Relaxed structures from a DFT study of Bi on Hf's site in HfO2 (P21/c)

They can include metastable forms and reference structures, such as a clean host or a free molecule. Learned potentials proposed many of the starting structures, and made any amorphous part.

A periodic cell (BiHf47O96, charge +1), relaxed in HSE06:
144
Lattice="-4.2463 10.3485 -5.2284 4.2463 10.3485 5.2284 11.134 -5.1742 -5.2284" pbc="T T T"
Hf 7.774 7.559 -8.96
O 6.205 6.443 -7.982
O 6.68 3.948 -7.708
O 6.682 9.098 -7.734
O 3.403 6.88 -7.051
O 8.511 6.889 -7.055
O 8.527 1.716 -7.045
Hf 5.081 2.781 -6.751
Hf -0.016 7.976 -6.754
Hf 5.098 8.001 -6.773
Hf 7.34 0.22 -6.311
Hf 2.215 5.39 -6.32
Bi 7.357 5.364 -6.287
Hf 2.204 10.562 -6.311
Hf 7.345 10.56 -6.315
O 9.053 -0.871 -6.028
O 3.933 4.29 -6.011
O 9.098 4.303 -6.013
O -1.204 9.463 -6.015
O 3.922 9.475 -6.026
O 9.053 9.457 -6.015
O 10.891 -3.841 -5.352
O 5.785 6.491 -5.362
O 5.766 1.343 -5.333
O 10.904 1.322 -5.347
O 0.651 6.504 -5.343
O 10.894 6.505 -5.334
O 0.638 11.677 -5.336
O 5.773 11.678 -5.342
O 10.902 11.671 -5.345
O 6.26 3.847 -5.112
O 1.116 9.021 -5.113
O 6.232 9.008 -5.112
O 8.089 0.884 -4.431
O 2.968 6.061 -4.435
O 8.103 6.057 -4.419
O -2.174 11.23 -4.432
O 2.957 11.229 -4.433
O 8.086 11.225 -4.431
Hf 9.783 15.318 -4.164
Hf 9.802 -0.208 -4.146
Hf 4.644 4.95 -4.117
Hf 9.853 4.955 -4.098
Hf -0.457 10.138 -4.139
Hf 4.667 10.139 -4.141
Hf 9.802 10.139 -4.141
Hf 6.915 2.364 -3.678
Hf 12.037 2.359 -3.699
Hf 1.777 7.555 -3.705
Hf 6.896 7.579 -3.673
Hf 12.034 7.553 -3.698
Hf 1.776 12.719 -3.698
Hf 6.897 12.72 -3.707
Hf 12.046 12.705 -3.713
O 8.611 -1.703 -3.414
O 3.48 3.464 -3.4
O 8.62 3.477 -3.406
O -1.644 8.648 -3.4
O 3.489 8.643 -3.408
O 8.613 8.646 -3.401
O -1.642 13.804 -3.391
O 3.489 13.815 -3.407
O 8.635 13.803 -3.411
O 5.331 1.254 -2.72
O 10.457 1.261 -2.73
O 0.201 6.434 -2.732
O 5.327 6.434 -2.742
O 10.455 6.435 -2.72
O 0.2 11.606 -2.721
O 5.329 11.603 -2.73
O 10.461 11.625 -2.73
O 5.329 16.778 -2.727
O 5.804 -1.259 -2.497
O 0.679 3.92 -2.505
O 5.798 3.914 -2.497
O 10.942 3.919 -2.494
O 0.682 9.089 -2.5
O 5.805 9.089 -2.495
O 10.928 9.103 -2.499
O 0.678 14.263 -2.493
O 5.813 14.265 -2.501
O 2.517 1.7 -1.819
O 7.65 1.706 -1.814
O 12.776 1.699 -1.817
O 2.519 6.876 -1.822
O 7.648 6.883 -1.818
O 12.768 6.891 -1.816
O 2.519 12.054 -1.815
O 7.636 12.053 -1.819
O 2.521 17.229 -1.82
Hf -0.898 2.807 -1.534
Hf 4.231 2.793 -1.519
Hf 9.364 2.801 -1.521
Hf -0.87 7.944 -1.545
Hf 4.226 7.973 -1.522
Hf 9.36 7.986 -1.517
Hf 4.236 13.149 -1.528
Hf -0.869 13.157 -1.513
Hf 1.333 0.211 -1.087
Hf 1.342 5.381 -1.089
Hf 6.461 5.386 -1.084
Hf 11.586 5.397 -1.082
Hf 1.336 10.564 -1.087
Hf 6.45 10.559 -1.078
Hf 1.341 15.738 -1.092
O 3.045 4.282 -0.786
O 8.176 4.294 -0.794
O 13.299 4.299 -0.804
O 3.041 9.463 -0.791
O 8.17 9.472 -0.791
O 3.052 14.642 -0.795
O 4.886 6.5 -0.118
O 10.013 6.512 -0.11
O 4.883 11.677 -0.113
O 0.235 3.845 0.106
O 5.365 3.841 0.119
O 10.494 3.845 0.115
O 0.222 9.009 0.117
O 5.36 9.017 0.117
O 10.489 9.027 0.117
O 0.241 14.192 0.114
O 5.371 14.19 0.112
O 0.228 19.359 0.129
O 2.081 6.044 0.797
O 7.205 6.054 0.794
O 12.327 6.058 0.793
O 2.069 11.221 0.802
O 7.205 11.233 0.795
O 2.089 16.406 0.792
Hf 3.794 4.953 1.091
Hf 8.917 4.96 1.089
Hf 3.787 10.13 1.092
Hf 8.914 10.136 1.092
Hf 3.804 15.303 1.08
Hf 6.019 7.545 1.527
Hf 11.135 7.552 1.528
Hf 6.011 12.714 1.529
O 2.607 8.633 1.82
O 7.731 8.644 1.822
O 2.61 13.817 1.813
O 4.45 6.426 2.498
O 4.444 11.604 2.499
O 4.921 9.089 2.735
Hf 3.354 7.972 3.703

A periodic cell (BiHf47O96, charge -1), relaxed in HSE06:
144
Lattice="-4.2463 10.3485 -5.2284 4.2463 10.3485 5.2284 11.134 -5.1742 -5.2284" pbc="T T T"
Hf 7.736 7.537 -8.972
O 6.105 6.423 -7.99
O 6.678 3.912 -7.731
O 6.671 9.108 -7.741
O 8.323 6.872 -7.095
O 8.522 1.705 -7.045
O 3.38 6.9 -7.031
Hf 5.103 2.796 -6.755
Hf -0.017 7.966 -6.757
Hf 5.119 7.97 -6.766
Hf 7.334 0.214 -6.312
Hf 2.213 5.393 -6.309
Hf 7.305 5.354 -6.308
Hf 2.217 10.562 -6.315
Hf 7.317 10.591 -6.303
O 9.04 -0.885 -6.021
O 3.936 4.312 -6.032
O 9.063 4.311 -6.028
O -1.195 9.465 -6.04
O 3.933 9.469 -6.031
O 9.027 9.614 -5.986
O 10.893 -3.842 -5.351
O 0.648 11.677 -5.368
O 5.761 1.326 -5.344
O 10.886 1.311 -5.343
O 0.648 6.509 -5.338
O 5.761 6.498 -5.338
O 5.745 11.694 -5.337
O 10.899 11.708 -5.333
O 11.005 6.371 -5.193
O 6.232 3.828 -5.114
O 1.123 9.013 -5.112
O 6.244 9.016 -5.118
O 8.077 0.874 -4.428
O 2.954 6.041 -4.418
O 8.094 6.054 -4.437
O -2.162 11.222 -4.429
O 2.973 11.222 -4.443
O 8.053 11.251 -4.392
Hf 9.795 -0.21 -4.144
Hf 4.669 4.959 -4.14
Hf 9.819 4.961 -4.131
Hf -0.441 10.113 -4.15
Hf 4.674 10.131 -4.146
Hf 9.798 10.155 -4.123
Hf 9.779 15.302 -4.144
Hf 6.898 2.369 -3.702
Hf 12.034 2.367 -3.702
Hf 1.772 7.546 -3.69
Hf 6.91 7.546 -3.707
Hf 12.038 7.544 -3.687
Hf 1.787 12.724 -3.711
Hf 6.88 12.732 -3.691
Hf 12.034 12.724 -3.705
O -1.69 13.841 -3.54
O 8.602 -1.703 -3.412
O 3.502 3.446 -3.432
O 8.61 3.452 -3.416
O -1.637 8.645 -3.401
O 3.492 8.637 -3.413
O 8.624 8.633 -3.418
O 3.534 13.783 -3.432
O 8.603 13.816 -3.404
O 0.332 11.484 -2.793
O 5.332 1.253 -2.736
O 10.443 1.27 -2.734
O 0.207 6.416 -2.721
O 5.33 6.429 -2.732
O 10.44 6.44 -2.685
O 5.327 11.598 -2.721
O 10.454 11.617 -2.722
O 5.32 16.777 -2.722
O 0.808 14.364 -2.621
O 5.795 -1.257 -2.492
O 0.696 3.914 -2.5
O 5.812 3.922 -2.519
O 10.925 3.931 -2.501
O 0.689 9.036 -2.479
O 5.811 9.09 -2.503
O 10.916 9.091 -2.455
O 5.811 14.277 -2.489
O 2.521 1.716 -1.81
O 7.638 1.714 -1.815
O 12.744 1.751 -1.803
O 2.528 6.885 -1.818
O 7.636 6.892 -1.817
O 12.778 6.88 -1.813
O 2.53 12.073 -1.809
O 7.63 12.074 -1.794
O 2.514 17.228 -1.821
Hf -0.891 2.812 -1.534
Hf 4.242 2.801 -1.537
Hf 9.354 2.808 -1.535
Hf -0.89 7.971 -1.516
Hf 4.245 7.971 -1.532
Hf 9.359 7.975 -1.517
Bi -0.962 13.116 -1.536
Hf 4.234 13.152 -1.522
Hf 1.34 0.216 -1.084
Hf 1.341 5.39 -1.09
Hf 6.462 5.384 -1.096
Hf 11.574 5.397 -1.081
Hf 1.367 10.55 -1.076
Hf 6.46 10.561 -1.085
Hf 1.322 15.729 -1.085
O 3.075 4.326 -0.842
O 8.182 4.31 -0.81
O 13.294 4.308 -0.801
O 3.072 9.462 -0.794
O 8.178 9.482 -0.801
O 3.06 14.656 -0.801
O 4.896 6.504 -0.118
O 10.001 6.512 -0.098
O 4.907 11.683 -0.113
O 0.217 3.85 0.092
O 5.377 3.829 0.062
O 10.488 3.85 0.114
O 0.244 8.973 0.115
O 5.381 9.01 0.112
O 10.484 9.018 0.133
O 5.37 14.194 0.119
O 0.237 19.38 0.116
O 0.323 14.292 0.247
O 7.198 6.04 0.797
O 2.087 6.071 0.784
O 12.309 6.051 0.798
O 7.199 11.212 0.811
O 2.173 11.271 0.792
O 2.113 16.441 0.788
Hf 3.815 4.962 1.064
Hf 8.917 4.962 1.089
Hf 3.813 10.135 1.094
Hf 8.915 10.13 1.092
Hf 3.794 15.313 1.085
Hf 6.016 7.538 1.533
Hf 11.139 7.55 1.536
Hf 6.022 12.722 1.529
O 7.738 8.624 1.809
O 2.606 8.655 1.818
O 2.625 13.825 1.831
O 4.416 6.462 2.502
O 4.463 11.605 2.508
O 4.934 9.096 2.733
Hf 3.349 7.983 3.701

A periodic cell (BiHf47O96, charge +1), relaxed in DD-r2SCAN (22% exact exchange):
144
Lattice="-4.2408 10.328 -5.2028 4.2408 10.328 5.2028 11.0645 -5.164 -5.2028" pbc="T T T"
Hf 7.709 7.548 -8.915
O 6.146 6.427 -7.934
O 6.635 3.945 -7.677
O 6.635 9.082 -7.702
O 8.449 1.738 -6.99
O 3.352 6.89 -6.997
O 8.432 6.896 -6.998
Hf 5.04 2.774 -6.719
Hf -0.033 7.958 -6.721
Hf 5.056 7.982 -6.739
Hf 7.284 0.218 -6.281
Hf 2.185 5.377 -6.289
Bi 7.302 5.353 -6.259
Hf 2.175 10.539 -6.281
Hf 7.289 10.537 -6.284
O 9.008 -0.846 -6.018
O 3.914 4.305 -6.002
O 9.048 4.319 -6.006
O -1.199 9.469 -6.006
O 3.902 9.479 -6.016
O 9.006 9.46 -6.005
O 10.816 -3.83 -5.319
O 5.717 1.345 -5.301
O 10.829 1.323 -5.315
O 0.626 6.495 -5.311
O 5.739 6.48 -5.332
O 10.819 6.496 -5.303
O 0.613 11.658 -5.305
O 5.723 11.658 -5.311
O 10.827 11.651 -5.313
O 6.226 3.84 -5.096
O 1.103 9.002 -5.093
O 6.194 8.988 -5.093
O 8.022 0.861 -4.39
O 2.925 6.028 -4.394
O 8.036 6.025 -4.383
O -2.192 11.186 -4.389
O 2.915 11.186 -4.392
O 8.019 11.182 -4.39
Hf 9.744 -0.204 -4.126
Hf 4.613 4.945 -4.098
Hf 9.794 4.95 -4.08
Hf -0.465 10.122 -4.118
Hf 4.635 10.123 -4.12
Hf 9.744 10.123 -4.121
Hf 9.726 15.291 -4.143
Hf 6.869 2.364 -3.662
Hf 11.965 2.359 -3.682
Hf 1.756 7.544 -3.687
Hf 11.963 7.543 -3.681
Hf 6.852 7.566 -3.658
Hf 1.756 12.699 -3.681
Hf 6.851 12.699 -3.689
Hf 11.974 12.685 -3.694
O 8.577 -1.722 -3.417
O 3.47 3.436 -3.405
O 8.584 3.451 -3.409
O -1.63 8.61 -3.403
O 3.478 8.605 -3.411
O 8.578 8.608 -3.404
O -1.63 13.757 -3.393
O 3.478 13.767 -3.41
O 8.599 13.755 -3.414
O 5.291 1.25 -2.702
O 10.392 1.257 -2.711
O 0.186 6.42 -2.713
O 5.288 6.421 -2.723
O 10.39 6.42 -2.701
O 0.184 11.581 -2.703
O 5.289 11.579 -2.711
O 10.396 11.599 -2.711
O 5.289 16.744 -2.708
O 5.775 -1.253 -2.491
O 0.676 3.916 -2.498
O 5.771 3.91 -2.492
O 10.889 3.914 -2.488
O 0.678 9.075 -2.493
O 5.777 9.075 -2.489
O 10.875 9.087 -2.492
O 0.674 14.238 -2.487
O 5.784 14.24 -2.495
O 2.484 1.72 -1.79
O 7.593 1.726 -1.787
O 12.694 1.718 -1.79
O 2.487 6.886 -1.794
O 7.591 6.891 -1.791
O 12.686 6.9 -1.788
O 2.486 12.054 -1.787
O 7.579 12.053 -1.79
O 2.488 17.218 -1.791
Hf -0.895 2.799 -1.526
Hf 4.208 2.786 -1.512
Hf 9.316 2.794 -1.514
Hf -0.87 7.928 -1.536
Hf 4.203 7.956 -1.515
Hf 9.312 7.968 -1.51
Hf -0.868 13.129 -1.507
Hf 4.213 13.121 -1.52
Hf 1.322 0.208 -1.082
Hf 1.331 5.369 -1.085
Hf 6.426 5.373 -1.08
Hf 11.525 5.384 -1.077
Hf 1.325 10.541 -1.082
Hf 6.415 10.536 -1.074
Hf 1.33 15.705 -1.087
O 3.044 4.298 -0.803
O 8.149 4.308 -0.81
O 13.247 4.312 -0.819
O 3.04 9.468 -0.807
O 8.144 9.476 -0.807
O 3.051 14.637 -0.811
O 4.856 6.49 -0.112
O 9.958 6.502 -0.104
O 4.853 11.657 -0.107
O 0.242 3.836 0.1
O 5.346 3.832 0.112
O 10.45 3.836 0.109
O 0.227 8.992 0.11
O 5.341 8.998 0.111
O 10.446 9.008 0.11
O 0.247 14.163 0.107
O 5.352 14.161 0.106
O 0.235 19.32 0.122
O 2.058 6.011 0.811
O 7.157 6.021 0.809
O 12.254 6.025 0.809
O 2.046 11.177 0.818
O 7.157 11.189 0.81
O 2.065 16.352 0.808
Hf 3.78 4.948 1.085
Hf 8.879 4.954 1.083
Hf 3.774 10.115 1.087
Hf 8.876 10.12 1.087
Hf 3.79 15.278 1.075
Hf 5.993 7.535 1.519
Hf 11.085 7.541 1.52
Hf 5.985 12.693 1.521
O 2.615 8.595 1.791
O 7.715 8.606 1.794
O 2.618 13.768 1.785
O 4.429 6.413 2.491
O 4.423 11.58 2.492
O 4.912 9.074 2.715
Hf 3.351 7.953 3.684

A periodic cell (BiHf47O96, charge -1), relaxed in DD-r2SCAN (22% exact exchange):
144
Lattice="-4.2408 10.328 -5.2028 4.2408 10.328 5.2028 11.0645 -5.164 -5.2028" pbc="T T T"
Hf 7.671 7.526 -8.928
O 6.048 6.404 -7.947
O 6.631 3.906 -7.699
O 6.623 9.094 -7.711
O 8.445 1.726 -6.989
O 3.331 6.907 -6.978
O 8.233 6.899 -7.031
Hf 5.062 2.787 -6.722
Hf -0.033 7.947 -6.725
Hf 5.078 7.95 -6.733
Hf 7.28 0.21 -6.281
Hf 7.251 5.341 -6.28
Hf 2.185 5.378 -6.28
Hf 2.188 10.538 -6.285
Hf 7.263 10.566 -6.275
O 8.996 -0.861 -6.012
O 3.917 4.324 -6.023
O 9.021 4.331 -6.024
O -1.19 9.468 -6.031
O 3.915 9.473 -6.023
O 8.991 9.627 -5.985
O 10.819 -3.833 -5.321
O 5.712 1.326 -5.313
O 10.814 1.312 -5.312
O 0.625 6.499 -5.308
O 5.711 6.487 -5.307
O 0.624 11.655 -5.336
O 5.698 11.673 -5.307
O 10.827 11.688 -5.301
O 10.934 6.359 -5.164
O 6.195 3.818 -5.096
O 1.112 8.993 -5.093
O 6.208 8.995 -5.101
O 8.009 0.848 -4.386
O 2.913 6.005 -4.378
O 8.026 6.017 -4.396
O -2.18 11.176 -4.384
O 2.933 11.178 -4.404
O 7.984 11.2 -4.349
Hf 9.738 -0.206 -4.124
Hf 4.637 4.952 -4.12
Hf 9.76 4.954 -4.111
Hf -0.447 10.095 -4.13
Hf 4.643 10.114 -4.126
Hf 9.742 10.139 -4.105
Hf 9.722 15.273 -4.126
Hf 6.853 2.367 -3.685
Hf 11.965 2.366 -3.684
Hf 1.754 7.534 -3.674
Hf 6.865 7.533 -3.691
Hf 11.969 7.533 -3.67
Hf 1.767 12.701 -3.693
Hf 6.835 12.709 -3.675
Hf 11.965 12.703 -3.687
O -1.672 13.786 -3.542
O 8.568 -1.724 -3.417
O 3.492 3.416 -3.435
O 8.576 3.42 -3.423
O -1.621 8.605 -3.405
O 3.483 8.597 -3.417
O 8.591 8.591 -3.428
O 3.521 13.735 -3.435
O 8.569 13.763 -3.409
O 0.319 11.457 -2.775
O 5.293 1.248 -2.718
O 10.38 1.265 -2.716
O 0.193 6.402 -2.703
O 5.292 6.414 -2.714
O 10.376 6.423 -2.668
O 5.288 11.572 -2.704
O 10.391 11.59 -2.704
O 5.282 16.741 -2.704
O 0.802 14.336 -2.611
O 5.768 -1.253 -2.486
O 0.694 3.909 -2.494
O 5.785 3.916 -2.512
O 10.872 3.925 -2.495
O 0.687 9.02 -2.474
O 5.784 9.074 -2.498
O 10.863 9.074 -2.45
O 5.783 14.25 -2.484
O 2.49 1.735 -1.781
O 7.582 1.733 -1.788
O 12.66 1.773 -1.774
O 2.498 6.893 -1.791
O 7.58 6.901 -1.791
O 12.696 6.889 -1.786
O 2.498 12.07 -1.782
O 7.573 12.073 -1.766
O 2.485 17.215 -1.795
Hf -0.888 2.802 -1.527
Hf 4.22 2.792 -1.528
Hf 9.307 2.798 -1.528
Hf -0.887 7.953 -1.509
Hf 4.224 7.952 -1.525
Hf 9.312 7.956 -1.511
Bi -0.966 13.087 -1.526
Hf 4.212 13.122 -1.515
Hf 1.33 0.212 -1.079
Hf 1.332 5.376 -1.085
Hf 6.428 5.371 -1.092
Hf 11.515 5.382 -1.078
Hf 1.357 10.525 -1.072
Hf 6.425 10.536 -1.082
Hf 1.313 15.694 -1.081
O 3.074 4.339 -0.857
O 8.157 4.324 -0.827
O 13.244 4.322 -0.818
O 3.073 9.465 -0.811
O 8.154 9.486 -0.82
O 3.06 14.648 -0.816
O 4.868 6.493 -0.112
O 9.947 6.502 -0.093
O 4.878 11.661 -0.108
O 0.225 3.84 0.086
O 5.359 3.819 0.058
O 10.445 3.84 0.107
O 0.252 8.954 0.108
O 5.365 8.989 0.105
O 10.441 8.997 0.126
O 5.353 14.163 0.112
O 0.245 19.339 0.109
O 0.331 14.262 0.239
O 2.066 6.035 0.801
O 7.153 6.008 0.81
O 12.237 6.015 0.813
O 2.153 11.227 0.808
O 7.152 11.166 0.826
O 2.094 16.389 0.803
Hf 3.803 4.955 1.06
Hf 8.88 4.955 1.083
Hf 3.803 10.117 1.088
Hf 8.878 10.113 1.086
Hf 3.783 15.285 1.079
Hf 5.992 7.526 1.525
Hf 11.09 7.538 1.527
Hf 5.998 12.699 1.52
O 2.617 8.615 1.789
O 7.724 8.585 1.78
O 2.635 13.776 1.803
O 4.398 6.446 2.494
O 4.444 11.58 2.5
O 4.927 9.079 2.713
Hf 3.346 7.963 3.683

A periodic cell (BiHf47O96, charge +1), relaxed in r2SCAN:
144
Lattice="-4.2421 10.3633 -5.2226 4.2421 10.3633 5.2226 11.0983 -5.1817 -5.2226" pbc="T T T"
Hf 7.743 7.572 -8.952
O 6.168 6.448 -7.971
O 6.653 3.939 -7.721
O 6.665 9.115 -7.73
O 8.481 1.745 -7.014
O 3.371 6.915 -7.02
O 8.47 6.945 -7.027
Hf 5.078 8.017 -6.76
Hf 5.059 2.785 -6.743
Hf -0.021 7.991 -6.745
Hf 7.309 0.222 -6.307
Hf 2.197 5.4 -6.315
Bi 7.329 5.375 -6.286
Hf 2.186 10.58 -6.306
Hf 7.315 10.579 -6.31
O 9.037 -0.849 -6.044
O 3.93 4.322 -6.029
O 9.102 4.336 -6.028
O -1.193 9.503 -6.032
O 3.918 9.514 -6.042
O 9.039 9.499 -6.033
O 10.845 -3.842 -5.342
O 5.734 1.345 -5.324
O 10.859 1.327 -5.337
O 0.632 6.518 -5.334
O 5.743 6.515 -5.34
O 10.851 6.521 -5.324
O 0.619 11.698 -5.327
O 5.74 11.699 -5.334
O 10.857 11.692 -5.336
O 6.24 3.841 -5.111
O 1.117 9.032 -5.111
O 6.221 9.023 -5.11
O 8.048 0.862 -4.404
O 2.937 6.045 -4.406
O 8.068 6.048 -4.386
O -2.189 11.222 -4.402
O 2.929 11.223 -4.406
O 8.045 11.22 -4.405
Hf 9.755 15.334 -4.161
Hf 9.775 -0.21 -4.14
Hf 4.63 4.957 -4.112
Hf 9.829 4.962 -4.09
Hf -0.458 10.151 -4.132
Hf 4.653 10.153 -4.134
Hf 9.774 10.153 -4.135
Hf 6.889 2.365 -3.676
Hf 11.998 2.361 -3.697
Hf 1.765 7.565 -3.704
Hf 6.868 7.59 -3.671
Hf 11.996 7.564 -3.696
Hf 1.764 12.737 -3.697
Hf 6.868 12.736 -3.706
Hf 12.004 12.722 -3.711
O 8.601 -1.729 -3.433
O 3.482 3.445 -3.421
O 8.607 3.461 -3.426
O -1.631 8.638 -3.419
O 3.491 8.633 -3.428
O 8.6 8.638 -3.419
O -1.624 13.806 -3.413
O 3.49 13.812 -3.426
O 8.616 13.801 -3.431
O 5.303 1.253 -2.714
O 10.416 1.261 -2.724
O 0.188 6.44 -2.727
O 5.299 6.441 -2.731
O 10.416 6.442 -2.712
O 0.186 11.621 -2.715
O 5.3 11.617 -2.723
O 10.42 11.633 -2.723
O 5.301 16.8 -2.721
O 5.797 -1.256 -2.498
O 0.686 3.93 -2.506
O 5.792 3.924 -2.498
O 10.922 3.928 -2.494
O 0.688 9.106 -2.502
O 5.796 9.106 -2.496
O 10.908 9.117 -2.499
O 0.687 14.29 -2.495
O 5.804 14.289 -2.502
O 2.494 1.728 -1.793
O 7.614 1.732 -1.79
O 12.727 1.726 -1.794
O 2.495 6.912 -1.797
O 7.612 6.916 -1.794
O 12.72 6.923 -1.792
O 2.496 12.096 -1.791
O 7.597 12.093 -1.795
O 2.498 17.279 -1.795
Hf -0.893 2.813 -1.53
Hf 4.222 2.8 -1.516
Hf 9.341 2.808 -1.519
Hf -0.864 7.955 -1.543
Hf 4.216 7.987 -1.518
Hf 9.338 8 -1.514
Hf -0.86 13.182 -1.51
Hf 4.226 13.171 -1.524
Hf 1.325 0.214 -1.087
Hf 1.335 5.392 -1.091
Hf 6.44 5.396 -1.086
Hf 11.551 5.408 -1.082
Hf 1.327 10.582 -1.088
Hf 6.428 10.575 -1.079
Hf 1.334 15.765 -1.092
O 3.053 4.316 -0.811
O 8.168 4.324 -0.816
O 13.277 4.327 -0.826
O 3.047 9.503 -0.814
O 8.162 9.508 -0.812
O 3.058 14.688 -0.817
O 4.864 6.514 -0.114
O 9.977 6.525 -0.106
O 4.86 11.697 -0.109
O 0.247 3.85 0.101
O 5.363 3.844 0.115
O 10.476 3.848 0.111
O 0.237 9.021 0.114
O 5.356 9.028 0.113
O 10.473 9.037 0.113
O 0.254 14.212 0.111
O 5.368 14.208 0.108
O 0.24 19.385 0.119
O 2.064 6.031 0.817
O 7.173 6.041 0.816
O 12.283 6.045 0.815
O 2.051 11.215 0.824
O 7.173 11.226 0.817
O 2.072 16.406 0.814
Hf 3.791 4.962 1.09
Hf 8.899 4.966 1.089
Hf 3.782 10.145 1.092
Hf 8.896 10.149 1.093
Hf 3.8 15.324 1.08
Hf 6.003 7.556 1.523
Hf 11.105 7.562 1.525
Hf 5.994 12.731 1.525
O 2.618 8.624 1.795
O 7.729 8.634 1.798
O 2.621 13.814 1.789
O 4.432 6.435 2.499
O 4.426 11.619 2.5
O 4.923 9.107 2.726
Hf 3.356 7.985 3.699

A periodic cell (BiHf47O96, charge -1), relaxed in r2SCAN:
144
Lattice="-4.2421 10.3633 -5.2226 4.2421 10.3633 5.2226 11.0983 -5.1817 -5.2226" pbc="T T T"
Hf 7.703 7.547 -8.964
O 6.069 6.425 -7.978
O 6.662 3.919 -7.727
O 6.654 9.126 -7.739
O 8.263 6.918 -7.058
O 8.478 1.732 -7.014
O 3.351 6.932 -7.002
Hf 5.103 7.981 -6.758
Hf 5.085 2.801 -6.746
Hf -0.02 7.98 -6.749
Hf 7.305 0.216 -6.307
Hf 2.198 5.402 -6.306
Hf 7.274 5.363 -6.306
Hf 2.202 10.579 -6.311
Hf 7.288 10.607 -6.3
O -1.184 9.501 -6.057
O 9.024 -0.863 -6.038
O 3.933 4.34 -6.048
O 9.049 4.345 -6.048
O 3.932 9.505 -6.048
O 9.019 9.665 -6.006
O 0.632 11.696 -5.358
O 10.849 -3.845 -5.343
O 5.729 1.33 -5.335
O 10.843 1.318 -5.335
O 0.631 6.522 -5.33
O 5.729 6.51 -5.329
O 5.715 11.714 -5.329
O 10.857 11.728 -5.323
O 10.964 6.383 -5.189
O 6.22 3.83 -5.113
O 1.126 9.023 -5.11
O 6.235 9.025 -5.119
O 8.036 0.851 -4.401
O 2.927 6.025 -4.391
O 8.053 6.037 -4.41
O -2.176 11.213 -4.399
O 2.949 11.216 -4.418
O 8.01 11.239 -4.362
Hf 9.769 -0.211 -4.138
Hf 4.656 4.964 -4.134
Hf 9.79 4.966 -4.124
Hf -0.441 10.124 -4.145
Hf 4.663 10.144 -4.141
Hf 9.771 10.169 -4.118
Hf 9.752 15.321 -4.139
Hf 6.873 2.37 -3.7
Hf 11.997 2.369 -3.7
Hf 1.762 7.555 -3.69
Hf 6.886 7.554 -3.707
Hf 12.002 7.554 -3.684
Hf 1.776 12.74 -3.711
Hf 6.854 12.748 -3.69
Hf 11.996 12.741 -3.703
O -1.671 13.833 -3.568
O 3.504 3.426 -3.451
O 3.534 13.782 -3.451
O 8.591 -1.73 -3.432
O 8.599 3.432 -3.438
O -1.621 8.633 -3.42
O 3.495 8.626 -3.433
O 8.614 8.621 -3.442
O 8.591 13.811 -3.424
O 0.321 11.497 -2.787
O 5.305 1.251 -2.73
O 10.404 1.27 -2.729
O 0.194 6.424 -2.715
O 5.305 6.435 -2.726
O 10.401 6.446 -2.682
O 5.3 11.611 -2.716
O 10.415 11.63 -2.716
O 5.295 16.798 -2.717
O 0.815 14.385 -2.619
O 5.789 -1.256 -2.494
O 0.704 3.923 -2.501
O 5.806 3.93 -2.52
O 10.904 3.94 -2.503
O 0.696 9.052 -2.481
O 5.805 9.106 -2.506
O 10.896 9.107 -2.458
O 5.803 14.301 -2.492
O 2.5 1.742 -1.785
O 7.604 1.739 -1.792
O 12.693 1.781 -1.778
O 2.508 6.918 -1.795
O 7.602 6.925 -1.795
O 12.73 6.914 -1.789
O 2.508 12.113 -1.785
O 7.594 12.115 -1.77
O 2.495 17.274 -1.799
Hf -0.885 2.818 -1.53
Hf 4.233 2.806 -1.533
Hf 9.333 2.813 -1.532
Hf -0.885 7.985 -1.512
Hf 4.239 7.983 -1.53
Hf 9.338 7.988 -1.515
Bi -0.954 13.132 -1.529
Hf 4.226 13.172 -1.519
Hf 1.333 0.217 -1.085
Hf 1.336 5.4 -1.092
Hf 6.443 5.394 -1.098
Hf 11.541 5.406 -1.083
Hf 1.363 10.564 -1.078
Hf 6.44 10.577 -1.087
Hf 1.316 15.753 -1.087
O 3.083 4.357 -0.866
O 8.175 4.338 -0.832
O 13.275 4.339 -0.824
O 3.081 9.498 -0.816
O 8.172 9.519 -0.825
O 3.067 14.699 -0.821
O 4.876 6.516 -0.115
O 9.966 6.524 -0.096
O 4.884 11.702 -0.11
O 5.375 3.832 0.059
O 0.228 3.854 0.088
O 10.473 3.852 0.109
O 0.256 8.986 0.111
O 5.381 9.019 0.108
O 10.468 9.027 0.128
O 5.369 14.21 0.114
O 0.249 19.405 0.112
O 0.334 14.308 0.241
O 7.17 6.027 0.816
O 12.264 6.036 0.818
O 2.071 6.056 0.805
O 7.168 11.204 0.832
O 2.155 11.262 0.815
O 2.098 16.442 0.81
Hf 3.811 4.967 1.064
Hf 8.901 4.967 1.088
Hf 3.812 10.147 1.095
Hf 8.898 10.143 1.092
Hf 3.792 15.333 1.085
Hf 6.001 7.546 1.529
Hf 11.111 7.559 1.531
Hf 6.007 12.738 1.524
O 2.619 8.644 1.793
O 7.737 8.613 1.785
O 2.638 13.822 1.807
O 4.4 6.467 2.503
O 4.447 11.619 2.508
O 4.937 9.111 2.726
Hf 3.35 7.995 3.699
